Relaxed structures from a DFT study of interstitial H in amorphous InGaZnO4 of low density (4.75 g/cm³)

They can include metastable forms and reference structures, such as a clean host or a free molecule. Learned potentials proposed many of the starting structures, and made any amorphous part.

A periodic cell (24 Ga, 1 H, 24 In, 96 O and 24 Zn atoms, charge +1), relaxed in r2SCAN:
169
Lattice="13.7735 0 0 0 13.7735 0 0 0 13.7735" pbc="T T T"
O 8.688 8.412 0.006
O 3.471 9.699 0.103
O 0.912 12.246 0.121
Ga 13.164 1.518 0.188
O 11.987 0.113 0.282
O 2.579 6.97 0.32
O 8.64 2.194 0.398
O 5.747 7.73 0.398
O 5.438 2.777 0.544
O 9.927 5.404 0.575
Ga 1.911 10.753 0.59
In 10.621 8.917 0.688
Ga 2.573 5.154 0.75
Ga 7.525 7.148 0.827
Zn 12.603 12.104 0.783
Zn 4.766 1.008 0.865
O 3.018 0.297 0.995
O 6.808 10.852 0.961
Zn 7.028 12.707 0.987
O 12.402 4.866 1.33
O 7.28 5.341 1.46
In 4.034 7.731 1.609
O 8.814 13.38 1.714
O 13.363 2.067 1.921
Zn 5.621 4.162 1.894
O 4.058 5.305 1.915
Ga 10.938 5.755 2.084
O 6.127 0.353 2.186
O 1.508 4.566 2.188
In 8.025 1.442 2.324
Ga 13.592 3.87 2.322
O 11.099 7.551 2.291
O 9.836 10.057 2.302
O 2.378 11.355 2.27
Zn 7.696 9.958 2.381
O 7.704 7.988 2.589
O 11.936 12.495 2.599
O 4.88 9.456 2.8
In 9.961 12.047 2.941
In 2.396 13.541 2.873
Zn 12.719 0.421 2.975
O 7.064 3.141 3.068
Zn 8.099 4.823 3.215
Ga 3.805 10.862 3.277
O 10.02 4.909 3.47
O 3.173 7.433 3.476
Zn 10.067 8.498 3.506
O 3.702 1.395 3.672
In 2.677 5.45 3.702
Ga 5.241 0.354 3.815
O 0.643 13.758 3.808
O 4.159 12.593 3.92
O 12.979 4.181 4.011
O 8.019 11.049 4.019
O 9.428 2.045 4.212
Ga 7.53 7.532 4.381
In 11.104 3.465 4.517
O 6.952 5.836 4.484
O 12.08 1.298 4.727
O 3.993 4.128 4.661
In 4.426 8.558 4.702
O 6.735 0.569 4.838
Zn 7.561 2.402 4.899
O 9.724 12.916 4.877
O 3.366 10.297 5.032
Zn 7.744 12.743 5.008
Ga 3.233 2.501 5.096
O 9.103 8.244 5.055
Ga 10.393 0.747 5.243
O 1.472 5.747 5.42
O 1.425 2.591 5.462
O 6.482 8.675 5.545
In 0.336 0.782 5.694
In 5.539 4.943 5.771
In 0.171 4.229 5.921
In 8.247 10.011 5.869
Zn 3.23 11.963 5.893
O 4.416 7.037 6.095
O 6.761 3.347 6.24
O 11.899 3.807 6.449
O 1.91 13.33 6.388
O 4.032 1.684 6.523
Zn 2.695 6.468 6.661
O 7.398 11.827 6.72
O 10.189 1.44 6.974
Zn 5.742 2.123 7.264
In 5.899 7.76 7.444
O 4.307 12.712 7.372
Ga 3.128 0.398 7.488
O 13.279 1.461 7.549
Ga 11.67 2.382 7.613
O 3.562 4.76 7.604
O 9.328 9.855 7.639
O 6.038 5.582 7.677
Ga 6.077 12.714 7.774
O 6.794 0.633 7.918
Zn 8.67 0.864 7.983
O 0.577 4.241 8.154
O 7.691 7.489 8.414
O 2.093 6.984 8.521
Ga 2.115 5.077 8.703
Zn 0.806 2.116 8.844
O 4.977 8.943 8.841
In 8.582 11.386 8.777
Ga 7.386 5.75 8.936
O 2.429 1.131 8.997
O 5.499 2.933 9.052
Ga 4.798 4.632 9.068
Zn 9.112 8.538 9.08
O 9.487 13.152 9.076
O 11.417 3.128 9.32
O 12.729 6.761 9.264
O 6.569 11.776 9.251
O 8.876 4.973 9.481
In 12.851 4.694 9.653
Zn 3.475 8.149 9.658
In 0.561 7.993 9.767
O 8.384 1.77 9.856
Ga 6.486 1.853 10.143
Zn 9.569 3.317 10.161
O 3.104 4.618 10.165
O 5.958 5.638 10.175
In 6.122 10.038 10.241
O 8.33 9.953 10.343
O 5.402 0.384 10.508
O 2.076 9.152 10.519
Ga 9.346 0.28 10.632
Zn 3.483 0.998 10.571
O 0.201 2.916 10.551
O 9.658 7.578 10.749
O 12.928 9.082 10.946
Zn 12.331 2.068 11.042
In 11.679 7.374 11.09
O 10.944 0.862 11.252
Zn 8.963 5.814 11.262
O 1.177 6.575 11.421
O 3.764 7.212 11.418
O 12.346 5.409 11.556
O 6.567 2.743 11.823
Ga 2.89 5.527 11.764
O 6.402 8.638 11.781
O 5.34 11.159 11.846
H 0.449 6.112 11.875
Zn 8.424 8.746 11.908
Ga 5.039 12.948 11.895
O 3.188 13.241 11.912
O 3.483 2.322 11.953
Zn 1.604 2.824 12.025
O 9.665 4.075 11.992
In 5.714 6.63 12.048
O 8.638 0.037 12.301
In 2.33 8.399 12.508
Ga 4.915 3.232 12.598
O 4.496 5.013 12.711
O 7.623 6.046 12.691
Ga 12.955 9.431 12.771
O 0.851 1.242 12.913
Zn 7.239 1.268 12.902
O 11.963 2.577 13.02
O 1.844 4.498 12.978
O 11.871 7.907 13.126
In 11.469 4.581 13.192
In 10.274 0.946 13.312
Ga 2.02 13.618 13.269
O 5.922 13.669 13.37
In 5.595 9.823 13.453
O 0.843 9.446 13.554
In 8.284 4.249 13.651
O 11.868 10.544 13.738

A periodic cell (24 Ga, 1 H, 24 In, 96 O and 24 Zn atoms, charge +1), relaxed in HSE06:
169
Lattice="13.7735 0 0 0 13.7735 0 0 0 13.7735" pbc="T T T"
O 8.7 8.4 0.007
O 3.46 9.725 0.076
O 0.905 12.24 0.092
O 11.962 0.129 0.24
Ga 13.157 1.516 0.195
O 2.578 6.992 0.337
O 8.641 2.204 0.39
O 5.738 7.737 0.407
O 5.415 2.774 0.532
O 9.957 5.391 0.577
Ga 1.896 10.755 0.58
In 10.624 8.917 0.689
Zn 4.743 1 0.843
Ga 2.54 5.181 0.772
Ga 7.512 7.166 0.831
Zn 12.559 12.118 0.757
O 2.991 0.298 1.002
O 6.791 10.83 0.962
Zn 7 12.686 0.994
O 12.416 4.869 1.332
O 7.293 5.346 1.442
In 4.038 7.714 1.623
Zn 5.625 4.181 1.842
O 8.76 13.365 1.776
O 13.355 2.065 1.922
O 4.042 5.301 1.911
Ga 10.958 5.763 2.085
O 6.083 0.348 2.167
O 1.492 4.582 2.207
In 7.973 1.426 2.29
Ga 13.584 3.863 2.336
O 11.111 7.559 2.287
O 9.862 10.07 2.303
O 2.344 11.355 2.264
Zn 7.728 9.964 2.373
O 7.691 7.994 2.588
O 11.916 12.523 2.576
O 4.823 9.452 2.807
In 2.397 13.542 2.877
Zn 12.736 0.417 3.018
O 7.103 3.132 3.049
In 9.962 12.059 2.959
Zn 8.115 4.825 3.202
Ga 3.751 10.854 3.285
O 10.038 4.928 3.47
O 3.197 7.403 3.487
Zn 10.118 8.529 3.522
O 3.697 1.384 3.701
In 2.671 5.441 3.715
Ga 5.228 0.335 3.809
O 0.669 13.761 3.834
O 4.135 12.582 3.911
O 12.973 4.157 4.025
O 8.056 11.038 4.027
O 9.479 2.079 4.277
Ga 7.542 7.538 4.375
In 11.095 3.496 4.547
O 6.969 5.84 4.474
O 3.977 4.134 4.69
In 4.417 8.564 4.706
O 6.751 0.553 4.781
O 12.115 1.269 4.773
Zn 7.582 2.382 4.885
O 9.741 12.936 4.882
O 9.112 8.248 5.043
O 3.333 10.281 5.037
Zn 7.766 12.736 5.018
Ga 3.232 2.495 5.12
Ga 10.421 0.756 5.275
O 1.466 5.739 5.425
O 1.425 2.584 5.488
O 6.486 8.667 5.538
In 0.341 0.775 5.719
In 5.563 4.939 5.739
In 0.177 4.223 5.93
In 8.25 10 5.865
Zn 3.191 11.929 5.929
O 4.411 7.065 6.103
O 6.739 3.327 6.203
O 1.887 13.309 6.427
O 4.02 1.672 6.546
O 11.91 3.807 6.459
Zn 2.693 6.475 6.663
O 7.389 11.801 6.71
O 10.214 1.42 7.014
Zn 5.745 2.114 7.263
In 5.9 7.754 7.438
O 4.304 12.694 7.375
Ga 3.124 0.377 7.5
O 13.288 1.465 7.568
Ga 11.684 2.384 7.626
O 3.544 4.783 7.621
O 6.032 5.574 7.642
O 9.332 9.856 7.625
Ga 6.077 12.693 7.764
O 6.801 0.607 7.873
Zn 8.677 0.836 8.003
O 0.576 4.266 8.168
O 7.71 7.459 8.351
O 2.08 7.003 8.525
Ga 2.108 5.104 8.72
In 8.579 11.361 8.774
Zn 0.817 2.113 8.86
Ga 7.381 5.735 8.893
O 5.005 8.918 8.859
O 2.429 1.109 9.006
O 5.517 2.948 9.045
Ga 4.79 4.637 9.056
Zn 9.11 8.515 9.055
O 9.475 13.116 9.1
O 6.574 11.749 9.233
O 11.431 3.155 9.32
O 12.74 6.77 9.28
O 8.844 4.942 9.472
In 12.856 4.709 9.655
Zn 3.47 8.161 9.662
In 0.561 8.007 9.776
O 8.371 1.748 9.861
Ga 6.477 1.859 10.146
O 5.952 5.675 10.13
Zn 9.571 3.302 10.158
O 3.11 4.647 10.169
In 6.127 10.034 10.248
O 8.32 9.924 10.321
O 5.407 0.38 10.504
O 2.07 9.156 10.529
Ga 9.342 0.265 10.637
Zn 3.483 0.983 10.581
O 0.211 2.934 10.556
O 9.669 7.561 10.734
O 12.921 9.088 10.942
Zn 12.343 2.088 11.037
In 11.682 7.383 11.088
O 10.923 0.916 11.222
Zn 8.96 5.798 11.238
O 1.188 6.59 11.426
O 3.77 7.23 11.438
O 12.341 5.421 11.554
O 6.556 2.731 11.819
Ga 2.911 5.542 11.773
O 6.403 8.642 11.794
O 5.351 11.156 11.843
O 3.482 2.334 11.936
H 0.463 6.128 11.877
Zn 8.429 8.723 11.901
Ga 5.042 12.942 11.89
O 3.196 13.244 11.929
Zn 1.607 2.837 12.043
O 9.677 4.074 11.993
In 5.728 6.632 12.018
O 8.663 0.045 12.313
In 2.332 8.409 12.513
Ga 4.911 3.236 12.587
O 4.528 5.021 12.68
O 7.623 6.039 12.673
Ga 12.95 9.437 12.765
O 0.849 1.252 12.928
Zn 7.243 1.262 12.892
O 11.97 2.593 13.023
O 1.871 4.518 12.986
O 11.862 7.921 13.115
In 11.49 4.594 13.19
In 10.285 1.009 13.272
Ga 2.006 13.616 13.269
O 5.925 13.665 13.359
O 0.835 9.443 13.547
In 5.577 9.82 13.452
In 8.317 4.27 13.649
O 11.852 10.54 13.724

A periodic cell (24 Ga, 24 In, 96 O and 24 Zn atoms), relaxed in r2SCAN:
168
Lattice="13.7735 0 0 0 13.7735 0 0 0 13.7735" pbc="T T T"
O 8.689 8.426 0.04
O 3.466 9.684 0.117
O 0.919 12.248 0.117
Ga 13.175 1.522 0.179
O 11.965 0.14 0.26
O 2.565 6.981 0.357
O 5.751 7.742 0.425
O 8.623 2.184 0.469
O 5.402 2.811 0.57
O 9.894 5.402 0.603
Ga 1.919 10.749 0.585
Ga 2.6 5.158 0.727
In 10.629 8.914 0.701
Zn 4.74 1.034 0.849
Ga 7.525 7.146 0.837
Zn 12.568 12.128 0.771
O 2.999 0.311 0.99
O 6.791 10.845 0.974
Zn 6.989 12.701 1.016
O 12.376 4.855 1.342
O 7.262 5.344 1.497
In 4.011 7.776 1.605
O 8.752 13.343 1.799
O 13.371 2.07 1.914
O 4.059 5.312 1.931
Zn 5.607 4.162 1.953
Ga 10.919 5.753 2.1
O 6.075 0.36 2.17
O 1.516 4.571 2.18
Ga 13.603 3.88 2.314
O 11.1 7.546 2.311
O 9.847 10.055 2.318
O 2.381 11.367 2.273
In 7.993 1.411 2.389
Zn 7.699 9.956 2.385
O 7.719 7.983 2.616
O 11.919 12.524 2.594
O 4.889 9.478 2.82
In 2.392 13.545 2.869
Zn 12.719 0.438 2.981
In 9.955 12.041 2.975
O 7.053 3.139 3.103
Zn 8.087 4.821 3.246
Ga 3.799 10.87 3.292
O 10.012 4.912 3.498
O 3.185 7.451 3.49
Zn 10.047 8.491 3.512
O 3.694 1.399 3.679
In 2.689 5.459 3.684
Ga 5.233 0.36 3.816
O 0.643 13.766 3.817
O 4.152 12.6 3.943
O 12.992 4.175 4.01
O 8.043 11.035 4.04
O 9.429 2.057 4.255
Ga 7.534 7.52 4.406
In 11.115 3.469 4.527
O 6.944 5.829 4.525
O 12.083 1.302 4.738
O 4 4.133 4.66
In 4.447 8.566 4.712
O 6.787 0.573 4.756
Zn 7.562 2.425 4.942
O 9.74 12.916 4.919
O 3.364 10.296 5.046
Zn 7.755 12.734 5.032
Ga 3.241 2.511 5.103
O 9.113 8.224 5.08
Ga 10.398 0.756 5.272
O 1.487 5.757 5.408
O 1.435 2.599 5.475
O 6.496 8.676 5.564
In 0.342 0.795 5.703
In 5.506 4.957 5.826
In 0.187 4.245 5.927
In 8.265 9.995 5.891
Zn 3.23 11.962 5.909
O 4.434 7.045 6.107
O 6.735 3.355 6.271
O 1.908 13.332 6.4
O 4.045 1.675 6.519
O 11.916 3.821 6.45
Zn 2.688 6.518 6.644
O 7.388 11.796 6.723
O 10.211 1.456 7.001
Zn 5.733 2.128 7.31
O 4.307 12.71 7.389
Ga 3.131 0.401 7.493
In 5.914 7.768 7.471
O 13.302 1.485 7.557
Ga 11.692 2.409 7.632
O 3.611 4.762 7.599
O 6.073 5.605 7.716
O 9.349 9.863 7.663
O 6.817 0.613 7.812
Ga 6.083 12.705 7.775
Zn 8.671 0.889 7.992
O 0.62 4.264 8.154
O 2.153 7.019 8.486
O 7.703 7.515 8.46
Ga 2.159 5.126 8.694
Zn 0.84 2.18 8.835
O 5.007 8.992 8.835
In 8.595 11.399 8.793
O 2.442 1.152 8.997
Ga 7.413 5.774 8.989
O 5.502 2.941 9.086
Ga 4.814 4.653 9.102
Zn 9.134 8.553 9.124
O 9.484 13.176 9.09
O 11.452 3.156 9.325
O 12.784 6.793 9.268
O 6.585 11.802 9.269
O 8.903 4.989 9.525
In 12.919 4.749 9.7
Zn 3.502 8.228 9.696
In 0.636 7.975 9.842
O 8.365 1.801 9.855
Ga 6.491 1.921 10.224
Zn 9.616 3.333 10.187
O 3.124 4.644 10.167
O 5.991 5.62 10.219
In 6.15 10.051 10.259
O 8.354 9.984 10.369
O 5.432 0.416 10.516
O 2.108 9.259 10.514
Ga 9.329 0.316 10.638
Zn 3.502 1.02 10.569
O 0.224 2.957 10.556
O 9.668 7.593 10.788
Zn 12.34 2.119 11.019
O 12.945 9.118 10.965
In 11.719 7.404 11.085
O 10.929 0.935 11.227
Zn 9.028 5.799 11.323
O 11.937 5.356 11.415
O 1.217 6.658 11.409
O 3.821 7.277 11.421
Ga 2.763 5.614 11.73
O 6.43 8.652 11.8
O 6.554 2.791 11.895
Zn 8.437 8.739 11.932
O 5.359 11.178 11.854
Ga 5.053 12.966 11.891
O 3.201 13.253 11.902
O 3.493 2.315 11.969
Zn 1.617 2.84 12.039
O 9.582 3.983 12.063
In 5.702 6.635 12.076
O 8.644 0.096 12.315
In 2.25 8.343 12.485
Ga 4.871 3.293 12.63
O 4.42 5.061 12.725
O 7.624 6.066 12.727
Ga 12.957 9.434 12.789
O 0.847 1.235 12.889
Zn 7.23 1.291 12.958
O 11.988 2.607 13.016
O 1.84 4.481 12.994
O 11.872 7.909 13.139
In 11.436 4.597 13.209
In 10.282 1.054 13.286
Ga 2.02 13.616 13.254
O 5.917 13.682 13.376
In 5.579 9.821 13.451
O 0.834 9.449 13.589
In 8.23 4.239 13.688
O 11.861 10.55 13.75

A periodic cell (24 Ga, 1 H, 24 In, 96 O and 24 Zn atoms, charge -1), relaxed in r2SCAN:
169
Lattice="13.7735 0 0 0 13.7735 0 0 0 13.7735" pbc="T T T"
O 8.696 8.407 0.003
H 13.524 6.496 0.147
O 2.501 6.957 0.052
Ga 13.16 1.509 0.204
O 0.913 12.297 0.175
O 11.946 0.137 0.274
Ga 1.077 5.773 0.404
O 5.751 7.699 0.371
O 8.648 2.181 0.499
O 5.601 2.678 0.543
O 9.811 5.394 0.595
Ga 1.925 10.817 0.628
In 10.609 8.938 0.723
Zn 4.767 0.96 0.847
Ga 7.558 7.138 0.817
Zn 12.539 12.13 0.808
O 6.872 10.812 0.914
O 3.012 0.325 1.029
Zn 7.046 12.667 0.965
In 4.195 6.664 1.224
O 12.178 4.612 1.421
O 7.219 5.331 1.471
O 8.788 13.29 1.788
O 13.448 2.013 1.947
Zn 5.669 3.849 2.099
O 4.111 4.84 2.109
O 1.236 4.874 2.069
Ga 10.832 5.697 2.11
O 6.087 0.29 2.185
O 11.063 7.475 2.291
O 2.47 11.395 2.302
In 8.03 1.329 2.408
Ga 13.533 3.82 2.388
O 10.122 10.044 2.406
O 7.684 8.003 2.594
Zn 7.17 9.957 2.611
O 11.929 12.546 2.626
In 2.427 13.569 2.916
Zn 12.772 0.416 3.042
O 5.186 9.734 2.96
In 9.967 11.991 3.002
O 7.137 3.059 3.14
O 3.417 7.287 3.111
Zn 8.096 4.794 3.184
Ga 3.886 10.929 3.349
O 9.989 4.875 3.549
Zn 10.092 8.506 3.522
In 2.664 5.365 3.583
O 3.755 1.432 3.697
Ga 5.271 0.357 3.849
O 0.693 13.735 3.887
O 8.074 10.998 4.038
O 13.014 4.085 4.1
O 4.151 12.64 4.066
O 9.5 2.011 4.307
Ga 7.577 7.484 4.373
O 7.005 5.788 4.485
In 4.445 8.458 4.475
In 11.117 3.464 4.607
O 6.877 0.543 4.714
O 12.141 1.237 4.811
O 3.915 4.125 4.805
Zn 7.675 2.374 4.998
O 3.363 10.206 5.017
O 9.766 12.88 4.957
O 9.149 8.168 5.075
Zn 7.791 12.687 5.066
Ga 3.254 2.464 5.178
Ga 10.459 0.706 5.334
O 1.495 5.727 5.314
O 1.452 2.543 5.539
O 6.511 8.634 5.497
In 5.552 4.942 5.727
In 0.356 0.748 5.782
In 8.275 9.922 5.89
In 0.242 4.227 6.016
O 4.426 7.003 5.955
Zn 3.206 11.857 5.952
O 6.734 3.32 6.229
O 11.938 3.816 6.507
O 1.901 13.249 6.488
O 4.077 1.574 6.55
Zn 2.729 6.343 6.626
O 7.378 11.716 6.721
O 10.258 1.442 7.052
Zn 5.761 2.102 7.31
In 5.851 7.761 7.368
O 4.303 12.62 7.429
Ga 3.145 0.327 7.553
O 13.336 1.48 7.622
O 6.049 5.594 7.627
O 9.393 9.865 7.649
O 6.855 0.563 7.716
Ga 11.736 2.421 7.705
O 3.51 4.838 7.733
Ga 6.09 12.672 7.75
Zn 8.69 0.873 8.002
O 0.688 4.281 8.195
O 7.716 7.514 8.266
O 2.182 7.152 8.361
Zn 0.922 2.252 8.827
Ga 7.44 5.788 8.844
O 5.019 8.95 8.825
In 8.597 11.383 8.774
O 2.495 1.157 9.036
O 5.608 2.977 9.046
Ga 2.141 5.266 8.993
Ga 4.836 4.657 9.075
Zn 9.102 8.523 9.067
O 9.476 13.156 9.112
O 12.622 6.827 9.235
O 6.597 11.827 9.276
O 11.496 3.171 9.39
O 8.883 4.971 9.459
Zn 3.458 8.169 9.57
In 0.574 7.886 9.729
O 8.376 1.805 9.846
In 13.102 4.814 9.856
Zn 9.656 3.344 10.138
O 6.045 5.706 10.112
In 6.131 10.065 10.233
Ga 6.522 1.985 10.259
O 3.355 4.558 10.277
O 8.324 9.947 10.329
O 2.046 9.137 10.487
O 5.44 0.493 10.55
Zn 3.513 1.122 10.645
O 0.251 2.887 10.581
O 1.179 5.947 10.553
Ga 9.318 0.317 10.65
O 9.6 7.571 10.739
Zn 12.341 2.089 10.998
O 13.025 9.03 11.003
In 11.643 7.421 11.068
O 10.935 0.888 11.235
Zn 8.969 5.767 11.261
O 3.72 7.226 11.374
O 11.979 5.403 11.502
Ga 2.859 5.533 11.809
O 6.38 8.672 11.789
O 5.387 11.194 11.83
O 6.575 2.876 11.909
In 5.733 6.657 11.941
Zn 8.415 8.733 11.912
Ga 5.065 12.976 11.876
O 3.216 13.301 11.927
O 9.553 3.969 12.03
O 3.489 2.36 12.114
Zn 1.581 2.857 12.088
O 8.608 0.136 12.322
In 2.447 8.615 12.465
Ga 4.891 3.337 12.727
O 7.615 6.061 12.678
O 4.536 5.135 12.841
Ga 12.977 9.42 12.813
O 0.852 1.244 12.934
O 1.691 4.574 12.906
Zn 7.197 1.341 13.008
O 11.989 2.589 13.009
O 11.799 7.959 13.115
In 11.348 4.554 13.21
In 10.275 1.051 13.286
Ga 2.033 13.643 13.29
O 5.942 13.651 13.371
In 5.562 9.829 13.482
In 8.158 4.217 13.644
O 0.871 9.473 13.599
O 3.47 9.977 13.696
O 11.885 10.569 13.73

A periodic cell (24 Ga, 1 H, 24 In, 96 O and 24 Zn atoms, charge -1), relaxed in HSE06:
169
Lattice="13.7735 0 0 0 13.7735 0 0 0 13.7735" pbc="T T T"
O 8.701 8.397 0.015
O 2.528 7.001 0.133
O 0.92 12.282 0.147
O 11.933 0.141 0.244
Ga 13.154 1.501 0.214
H 13.578 6.504 0.21
Ga 1.14 5.775 0.441
O 5.746 7.728 0.394
O 8.645 2.192 0.453
O 5.561 2.705 0.534
O 9.886 5.384 0.585
Ga 1.917 10.805 0.613
In 10.613 8.942 0.728
Zn 4.753 0.974 0.818
Zn 12.505 12.13 0.79
Ga 7.537 7.179 0.854
O 6.799 10.809 0.934
O 3.002 0.319 1.028
Zn 7.025 12.657 0.953
O 12.239 4.638 1.419
In 4.159 6.917 1.383
O 7.294 5.357 1.46
O 8.747 13.298 1.809
O 13.44 2.008 1.95
Zn 5.704 3.96 1.998
O 1.294 4.827 2.088
Ga 10.886 5.713 2.104
O 6.053 0.295 2.163
O 4.236 5.071 2.211
In 7.96 1.339 2.326
O 11.075 7.493 2.292
O 2.447 11.384 2.289
Ga 13.558 3.809 2.4
O 10.16 10.067 2.409
O 7.633 8.024 2.614
Zn 7.108 9.97 2.639
O 11.911 12.565 2.603
In 2.429 13.569 2.908
O 5.133 9.715 3.017
In 9.963 12.01 2.996
Zn 12.791 0.401 3.079
O 7.173 3.077 3.085
Zn 8.132 4.808 3.194
O 3.288 7.393 3.223
Ga 3.831 10.922 3.365
O 10.029 4.909 3.54
Zn 10.156 8.546 3.548
In 2.67 5.398 3.608
O 3.741 1.427 3.711
Ga 5.253 0.353 3.833
O 0.722 13.729 3.905
O 8.07 10.998 4.038
O 4.132 12.637 4.042
O 13.019 4.065 4.106
O 9.555 2.065 4.368
Ga 7.581 7.502 4.388
O 7.039 5.798 4.497
In 11.116 3.509 4.628
In 4.407 8.5 4.567
O 6.859 0.543 4.683
O 12.177 1.19 4.85
O 3.894 4.134 4.817
Zn 7.687 2.365 4.942
O 9.763 12.914 4.93
O 3.311 10.228 5.043
O 9.153 8.2 5.063
Zn 7.797 12.699 5.055
Ga 3.245 2.467 5.184
O 1.481 5.723 5.324
Ga 10.481 0.72 5.35
O 6.515 8.633 5.53
O 1.445 2.534 5.554
In 5.564 4.936 5.689
In 0.357 0.74 5.799
In 8.265 9.936 5.885
In 0.248 4.217 6.019
O 4.431 7.01 5.975
Zn 3.166 11.86 5.99
O 6.708 3.298 6.161
O 11.947 3.81 6.513
O 1.878 13.244 6.529
O 4.056 1.58 6.56
Zn 2.719 6.358 6.629
O 7.378 11.725 6.707
O 10.28 1.409 7.083
Zn 5.772 2.088 7.273
In 5.865 7.728 7.386
O 4.304 12.63 7.429
Ga 3.141 0.329 7.563
O 13.337 1.474 7.636
O 6.052 5.566 7.592
O 9.373 9.857 7.639
O 6.86 0.551 7.726
Ga 11.744 2.414 7.711
O 3.498 4.859 7.731
Ga 6.092 12.662 7.748
Zn 8.705 0.834 8.019
O 0.677 4.282 8.191
O 7.723 7.468 8.26
O 2.161 7.164 8.36
Zn 0.916 2.247 8.841
Ga 7.421 5.747 8.828
O 5.026 8.912 8.836
In 8.591 11.349 8.785
O 2.484 1.143 9.042
O 5.623 2.971 9.013
Ga 2.126 5.269 8.981
Zn 9.102 8.493 9.049
Ga 4.82 4.636 9.055
O 9.473 13.106 9.132
O 12.616 6.828 9.242
O 6.594 11.774 9.248
O 11.502 3.179 9.388
O 8.852 4.929 9.452
Zn 3.442 8.161 9.578
In 0.565 7.88 9.728
O 8.377 1.763 9.854
In 13.108 4.821 9.85
Zn 9.653 3.318 10.136
O 6.009 5.72 10.073
Ga 6.508 1.942 10.212
O 3.334 4.529 10.245
In 6.13 10.033 10.229
O 8.306 9.908 10.318
O 5.425 0.455 10.52
O 1.175 5.943 10.53
O 2.032 9.112 10.51
Zn 3.496 1.083 10.648
O 0.254 2.901 10.59
Ga 9.331 0.285 10.653
O 9.619 7.554 10.732
Zn 12.347 2.099 10.992
O 13.012 9.026 10.994
In 11.65 7.417 11.076
O 10.931 0.907 11.219
Zn 8.973 5.751 11.234
O 3.706 7.207 11.393
O 12.024 5.413 11.513
Ga 2.891 5.498 11.781
O 6.365 8.646 11.792
O 5.392 11.182 11.811
O 6.553 2.812 11.863
In 5.727 6.625 11.938
Zn 8.408 8.683 11.91
Ga 5.061 12.961 11.864
O 3.215 13.276 11.938
O 9.588 3.979 12.024
O 3.476 2.336 12.103
Zn 1.579 2.868 12.107
O 8.643 0.104 12.328
In 2.435 8.586 12.477
O 7.614 6.047 12.649
Ga 4.898 3.304 12.679
O 4.55 5.086 12.756
Ga 12.969 9.424 12.8
O 1.712 4.604 12.903
O 0.851 1.25 12.955
Zn 7.221 1.323 12.953
O 11.989 2.587 13.019
O 11.794 7.97 13.113
In 11.406 4.559 13.208
In 10.287 1.072 13.258
Ga 2.025 13.638 13.289
O 5.945 13.656 13.346
In 5.552 9.83 13.45
In 8.235 4.259 13.646
O 0.862 9.468 13.584
O 3.467 9.948 13.695
O 11.868 10.566 13.709
